Relaxed structures: P21/c MoO2(10-1) on Pnma Ni2Si(001)

2 cells of MoO2(10-1) on 3 of Ni2Si(001), with [010] along [100]; the film is strained by +1.0% and −0.4% in the plane and −0.6% along its normal. The learned potential PET-MAD placed the film on the substrate, for up to three pairs of terminations. DFT then relaxed up to 6 Å on each side of the interface, with the rest of the substrate held and the rest of the film rigid, and the same atoms of each slab alone.

The interface (20 Mo, 48 Ni, 40 O and 24 Si atoms), relaxed in r2SCAN+rVV10:
132
Lattice="0 4.9128 0 -11.094 0 0 0 0 40.32" pbc="T T F"
Ni -8.32 0.114 7.17
Ni -4.622 0.114 7.17
Ni -0.924 0.114 7.17
Ni -8.321 2.608 7.628
Ni -4.623 2.608 7.628
Ni -0.925 2.608 7.628
Si -10.17 1.34 7.944
Si -6.472 1.34 7.944
Si -2.774 1.34 7.944
Ni -10.169 4.005 8.488
Ni -6.471 4.005 8.488
Ni -2.774 4.005 8.488
Ni -8.321 0.775 9.422
Ni -4.623 0.775 9.422
Ni -0.925 0.775 9.422
Si -8.319 3.423 9.734
Si -4.622 3.423 9.734
Si -0.923 3.423 9.734
Ni -10.169 2.183 10.386
Ni -6.471 2.183 10.386
Ni -2.773 2.183 10.386
Ni -10.171 4.636 10.974
Ni -6.473 4.636 10.974
Ni -2.775 4.636 10.974
Si -8.32 0.968 11.652
Si -4.622 0.968 11.652
Si -0.924 0.968 11.652
Ni -8.321 3.257 12.015
Ni -4.623 3.257 12.015
Ni -0.925 3.257 12.015
Ni -10.169 1.616 12.846
Ni -6.471 1.616 12.846
Ni -2.773 1.616 12.846
Si -10.169 3.886 13.226
Si -6.471 3.886 13.226
Si -2.773 3.886 13.226
Ni -8.32 0.21 13.872
Ni -4.622 0.21 13.872
Ni -0.924 0.21 13.872
Ni -8.32 2.667 14.48
Ni -4.622 2.667 14.48
Ni -0.924 2.667 14.48
Si -10.185 1.414 15.101
Si -6.462 1.425 15.114
Si -2.779 1.43 15.119
Ni -10.198 4.084 15.501
Ni -6.447 4.083 15.51
Ni -2.787 4.088 15.547
Ni -8.327 0.822 16.31
Ni -4.614 0.84 16.361
Ni -0.95 0.84 16.357
Si -8.324 3.49 16.659
Si -4.626 3.489 16.791
Si -0.946 3.49 16.758
Ni -10.171 2.23 17.285
Ni -6.487 2.223 17.32
Ni -2.787 2.245 17.38
Ni -10.223 4.692 18.001
Ni -6.46 4.706 18.006
Ni -2.804 4.714 18.21
Si -8.342 0.901 18.578
Si -0.959 1.017 18.65
Si -4.648 1.05 18.656
Ni -8.332 3.144 18.89
Ni -0.923 3.247 19.054
Ni -4.696 3.283 19.094
Ni -10.178 1.653 19.752
Ni -6.511 1.657 19.867
Ni -2.824 1.939 19.869
Si -10.078 3.812 20.052
Si -6.638 3.847 20.088
Si -2.66 4.116 20.448
O -6.892 0.043 21.308
O -1.506 0.033 21.424
O -3.981 4.696 21.368
O -9.745 4.548 21.467
Mo -10.948 1.197 22.141
Mo -5.319 1.218 22.145
Mo -8.509 1.119 22.258
Mo -2.928 1.261 22.323
O -6.927 2.281 23.015
O -1.337 2.341 23.042
O -9.739 2.358 23.187
O -4.213 2.449 23.208
O -5.558 4.868 23.549
O -0.009 4.872 23.596
O -8.393 4.736 23.663
O -2.844 4.743 23.736
Mo -6.824 3.658 24.506
Mo -1.273 3.672 24.539
Mo -9.902 3.722 24.661
Mo -4.36 3.762 24.687
O -8.335 2.691 25.534
O -2.794 2.7 25.544
O -5.643 2.596 25.689
O -0.087 2.58 25.696
O -6.982 0.128 25.898
O -1.433 0.118 25.924
O -9.829 0.231 26.059
O -4.289 0.25 26.061
Mo -8.259 1.269 26.923
Mo -2.712 1.269 26.923
Mo -5.8 1.19 27.08
Mo -0.253 1.19 27.08
O -9.777 2.195 28
O -4.23 2.195 28
O -7.067 2.28 28.156
O -1.52 2.28 28.156
O -8.403 4.766 28.3
O -2.856 4.766 28.3
O -5.711 4.651 28.448
O -0.164 4.651 28.448
Mo -9.693 3.644 29.326
Mo -4.146 3.644 29.326
Mo -7.221 3.696 29.445
Mo -1.674 3.696 29.445
O -5.638 2.689 30.45
O -0.091 2.689 30.45
O -8.504 2.618 30.572
O -2.957 2.618 30.572
O -9.843 0.1 30.798
O -4.296 0.1 30.798
O -7.107 0.151 30.947
O -1.56 0.151 30.947
Mo -5.627 1.296 31.698
Mo -0.08 1.296 31.698
Mo -8.593 1.246 31.831
Mo -3.046 1.246 31.831
O -7.072 1.77 32.879
O -1.525 1.77 32.879
O -9.941 1.286 33.16
O -4.394 1.286 33.16

The strained slab of P21/c MoO2(10-1) alone (20 Mo and 40 O atoms), relaxed in r2SCAN+rVV10:
60
Lattice="0 4.9128 0 -11.094 0 0 0 0 25.6" pbc="T T F"
O -9.737 1.045 6.746
O -4.19 1.046 6.746
O -7.047 0.991 6.772
O -1.5 0.992 6.771
Mo -5.61 1.338 8.005
Mo -0.063 1.338 8.005
Mo -8.407 1.291 8.125
Mo -2.86 1.291 8.125
O -9.797 2.544 8.818
O -6.997 2.538 8.77
O -4.25 2.544 8.818
O -1.45 2.538 8.77
O -5.607 0.016 9.277
O -0.06 0.016 9.277
O -8.413 4.809 9.378
O -2.866 4.809 9.378
Mo -6.851 3.78 10.37
Mo -1.304 3.78 10.37
Mo -9.951 3.81 10.456
Mo -4.404 3.81 10.456
O -8.383 2.782 11.322
O -2.836 2.782 11.322
O -5.657 2.663 11.473
O -0.111 2.663 11.473
O -7.022 0.216 11.7
O -1.475 0.216 11.701
O -9.865 0.321 11.816
O -4.318 0.321 11.816
Mo -8.293 1.357 12.723
Mo -2.746 1.357 12.723
Mo -5.833 1.278 12.879
Mo -0.286 1.278 12.879
O -9.811 2.283 13.799
O -4.264 2.283 13.799
O -7.101 2.368 13.955
O -1.554 2.368 13.955
O -8.437 4.854 14.1
O -2.89 4.854 14.1
O -5.744 4.739 14.248
O -0.197 4.739 14.248
Mo -9.726 3.732 15.125
Mo -4.179 3.732 15.125
Mo -7.255 3.784 15.244
Mo -1.708 3.784 15.244
O -5.672 2.777 16.25
O -0.125 2.777 16.25
O -8.538 2.706 16.371
O -2.991 2.706 16.371
O -9.877 0.188 16.597
O -4.33 0.188 16.597
O -7.14 0.239 16.746
O -1.593 0.239 16.746
Mo -5.661 1.383 17.498
Mo -0.114 1.383 17.498
Mo -8.627 1.334 17.631
Mo -3.08 1.334 17.631
O -7.106 1.858 18.679
O -1.559 1.858 18.679
O -9.975 1.374 18.959
O -4.428 1.374 18.959

The interface (20 Mo, 48 Ni, 40 O and 24 Si atoms), relaxed in r2SCAN+rVV10:
132
Lattice="0 4.9128 0 -11.094 0 0 0 0 40.32" pbc="T T F"
Ni -10.171 4.707 7.199
Ni -6.473 4.707 7.199
Ni -2.775 4.707 7.199
Si -8.322 0.964 7.682
Si -4.623 0.964 7.682
Si -0.926 0.964 7.682
Ni -8.323 3.278 8.061
Ni -4.625 3.278 8.061
Ni -0.927 3.278 8.061
Ni -10.171 1.688 8.856
Ni -6.473 1.688 8.856
Ni -2.775 1.688 8.856
Si -10.17 3.917 9.281
Si -6.472 3.917 9.281
Si -2.774 3.917 9.281
Ni -8.323 0.258 9.97
Ni -4.625 0.258 9.97
Ni -0.927 0.258 9.97
Ni -8.322 2.707 10.523
Ni -4.624 2.707 10.523
Ni -0.926 2.707 10.523
Si -10.17 1.476 11.161
Si -6.472 1.476 11.161
Si -2.774 1.476 11.161
Ni -10.171 4.104 11.554
Ni -6.473 4.104 11.554
Ni -2.775 4.104 11.554
Ni -8.32 0.84 12.388
Ni -4.622 0.84 12.388
Ni -0.924 0.84 12.388
Si -8.32 3.483 12.768
Si -4.622 3.483 12.768
Si -0.924 3.483 12.768
Ni -10.169 2.246 13.414
Ni -6.471 2.246 13.414
Ni -2.773 2.246 13.414
Ni -10.169 4.702 14.022
Ni -6.471 4.702 14.022
Ni -2.773 4.702 14.022
Si -8.32 1.026 14.669
Si -4.622 1.026 14.669
Si -0.924 1.026 14.669
Ni -8.316 3.301 15.043
Ni -4.619 3.304 15.044
Ni -0.927 3.303 15.046
Ni -10.168 1.631 15.897
Ni -6.468 1.631 15.871
Ni -2.773 1.631 15.869
Si -10.169 3.904 16.256
Si -6.465 3.906 16.27
Si -2.773 3.903 16.279
Ni -8.312 0.222 16.927
Ni -4.616 0.235 16.931
Ni -0.93 0.229 16.93
Ni -8.312 2.672 17.479
Ni -4.616 2.686 17.476
Ni -0.934 2.68 17.49
Si -6.466 1.447 18.137
Si -2.775 1.431 18.129
Si -10.166 1.463 18.208
Ni -10.18 4.114 18.53
Ni -6.403 4.092 18.55
Ni -2.821 4.082 18.568
Ni -8.256 0.898 19.422
Ni -0.976 0.882 19.412
Ni -4.627 1.069 19.387
Si -8.341 3.483 19.646
Si -0.889 3.47 19.727
Si -4.616 3.537 19.945
Ni -10.143 2.321 20.393
Ni -6.532 2.44 20.395
Ni -2.709 2.388 20.365
O -4.567 0.079 21.044
O -1.807 0.874 21.233
O -7.208 0.881 21.276
O -10.088 0.736 21.463
Mo -8.531 4.486 22.11
Mo -2.879 4.388 22.163
Mo -0.467 4.561 22.249
Mo -6.124 4.483 22.317
O -10.048 3.429 23.091
O -4.513 3.405 23.135
O -7.364 3.329 23.28
O -1.727 3.333 23.29
O -3.179 0.863 23.501
O -8.69 0.857 23.593
O -5.974 0.972 23.675
O -0.456 0.985 23.703
Mo -9.968 2.044 24.527
Mo -4.416 2.02 24.532
Mo -1.954 1.941 24.685
Mo -7.504 1.954 24.7
O -5.933 2.975 25.579
O -0.389 2.968 25.586
O -8.784 3.091 25.729
O -3.234 3.073 25.724
O -10.127 0.64 25.918
O -4.579 0.623 25.908
O -7.421 0.529 26.069
O -1.887 0.511 26.052
Mo -5.856 4.413 26.937
Mo -0.309 4.413 26.937
Mo -8.944 4.492 27.093
Mo -3.397 4.492 27.093
O -7.374 3.486 28.013
O -1.827 3.486 28.013
O -10.211 3.402 28.169
O -4.664 3.402 28.169
O -6 0.916 28.313
O -0.453 0.916 28.313
O -8.855 1.03 28.461
O -3.308 1.03 28.461
Mo -7.29 2.038 29.339
Mo -1.743 2.038 29.339
Mo -10.365 1.986 29.458
Mo -4.818 1.986 29.458
O -8.782 2.993 30.463
O -3.235 2.993 30.463
O -6.101 3.064 30.585
O -0.554 3.064 30.585
O -7.44 0.669 30.811
O -1.893 0.669 30.811
O -10.251 0.617 30.96
O -4.704 0.617 30.96
Mo -8.771 4.386 31.711
Mo -3.224 4.386 31.711
Mo -6.19 4.436 31.845
Mo -0.643 4.436 31.845
O -10.216 3.911 32.893
O -4.67 3.911 32.893
O -7.538 4.396 33.173
O -1.991 4.396 33.173

The interface (20 Mo, 48 Ni, 40 O and 24 Si atoms), relaxed in r2SCAN+rVV10:
132
Lattice="0 4.9128 0 -11.094 0 0 0 0 40.32" pbc="T T F"
Ni -10.169 1.605 7.15
Ni -6.471 1.605 7.15
Ni -2.773 1.605 7.15
Si -10.169 3.96 7.36
Si -6.471 3.96 7.36
Si -2.773 3.96 7.36
Ni -8.322 0.251 8.089
Ni -4.624 0.251 8.089
Ni -0.926 0.251 8.089
Ni -8.321 2.745 8.453
Ni -4.623 2.745 8.453
Ni -0.925 2.745 8.453
Si -10.168 1.534 9.319
Si -6.47 1.534 9.319
Si -2.772 1.534 9.319
Ni -10.17 4.099 9.659
Ni -6.472 4.099 9.659
Ni -2.774 4.099 9.659
Ni -8.319 0.856 10.491
Ni -4.621 0.856 10.491
Ni -0.923 0.856 10.491
Si -8.319 3.449 10.821
Si -4.621 3.449 10.821
Si -0.923 3.449 10.821
Ni -10.169 2.253 11.544
Ni -6.471 2.253 11.544
Ni -2.773 2.253 11.544
Ni -10.169 4.702 12.106
Ni -6.471 4.702 12.106
Ni -2.773 4.702 12.106
Si -8.32 1.026 12.753
Si -4.622 1.026 12.753
Si -0.924 1.026 12.753
Ni -8.32 3.296 13.133
Ni -4.622 3.296 13.133
Ni -0.924 3.296 13.133
Ni -10.169 1.616 13.97
Ni -6.471 1.616 13.97
Ni -2.773 1.616 13.97
Si -10.169 3.886 14.35
Si -6.471 3.886 14.35
Si -2.773 3.886 14.35
Ni -8.33 0.225 15.005
Ni -4.621 0.209 14.968
Ni -0.916 0.228 15.006
Ni -8.35 2.671 15.609
Ni -4.617 2.668 15.574
Ni -0.896 2.676 15.614
Si -6.495 1.425 16.243
Si -2.739 1.443 16.252
Si -10.174 1.47 16.334
Ni -6.508 4.071 16.582
Ni -2.728 4.08 16.602
Ni -10.175 4.113 16.67
Ni -4.605 0.871 17.398
Ni -8.322 0.872 17.547
Ni -0.933 0.859 17.562
Si -4.61 3.489 17.756
Si -8.36 3.414 17.859
Si -0.891 3.414 17.874
Ni -6.384 2.254 18.433
Ni -2.852 2.237 18.494
Ni -10.176 2.172 18.685
Ni -6.362 4.768 18.883
Ni -2.886 4.719 18.961
Ni -10.149 4.646 19.184
Si -4.634 0.899 19.798
Si -8.188 0.692 19.895
Si -1.041 0.686 19.918
Ni -7.835 3.386 20.053
Ni -1.288 3.372 20.092
Ni -4.697 3.464 20.08
O -7.664 1.697 21.166
O -1.603 1.664 21.2
O -4.665 1.854 21.219
O -10.226 2.266 21.454
Mo -3.073 3.027 22.102
Mo -6.213 2.982 22.224
Mo -8.707 3.12 22.245
Mo -0.59 3.008 22.408
O -4.637 4.066 23.03
O -10.19 4.209 23.112
O -7.401 4.215 23.243
O -1.958 4.19 23.242
O -3.269 1.715 23.48
O -6.107 1.611 23.603
O -8.799 1.8 23.623
O -0.591 1.627 23.731
Mo -4.554 0.566 24.506
Mo -10.073 0.61 24.599
Mo -2.107 0.648 24.695
Mo -7.603 0.66 24.702
O -6.048 4.537 25.573
O -0.517 4.537 25.572
O -8.888 4.425 25.725
O -3.374 4.428 25.719
O -10.25 1.968 25.942
O -4.704 1.977 25.89
O -7.544 2.08 26.072
O -2.01 2.082 26.059
Mo -5.978 3.105 26.945
Mo -0.431 3.105 26.945
Mo -9.065 3.026 27.101
Mo -3.518 3.026 27.101
O -7.496 4.031 28.021
O -1.949 4.031 28.021
O -10.333 4.115 28.177
O -4.786 4.115 28.177
O -6.122 1.689 28.322
O -0.575 1.689 28.322
O -8.976 1.574 28.47
O -3.429 1.574 28.47
Mo -7.411 0.567 29.348
Mo -1.864 0.567 29.348
Mo -10.487 0.619 29.466
Mo -4.94 0.619 29.466
O -8.904 4.525 30.472
O -3.357 4.525 30.472
O -6.223 4.454 30.594
O -0.676 4.454 30.594
O -7.562 1.936 30.82
O -2.015 1.936 30.82
O -10.372 1.987 30.969
O -4.825 1.987 30.969
Mo -8.893 3.131 31.72
Mo -3.346 3.131 31.72
Mo -6.312 3.082 31.853
Mo -0.765 3.082 31.853
O -10.338 3.606 32.901
O -4.791 3.606 32.901
O -7.66 3.122 33.181
O -2.113 3.122 33.181
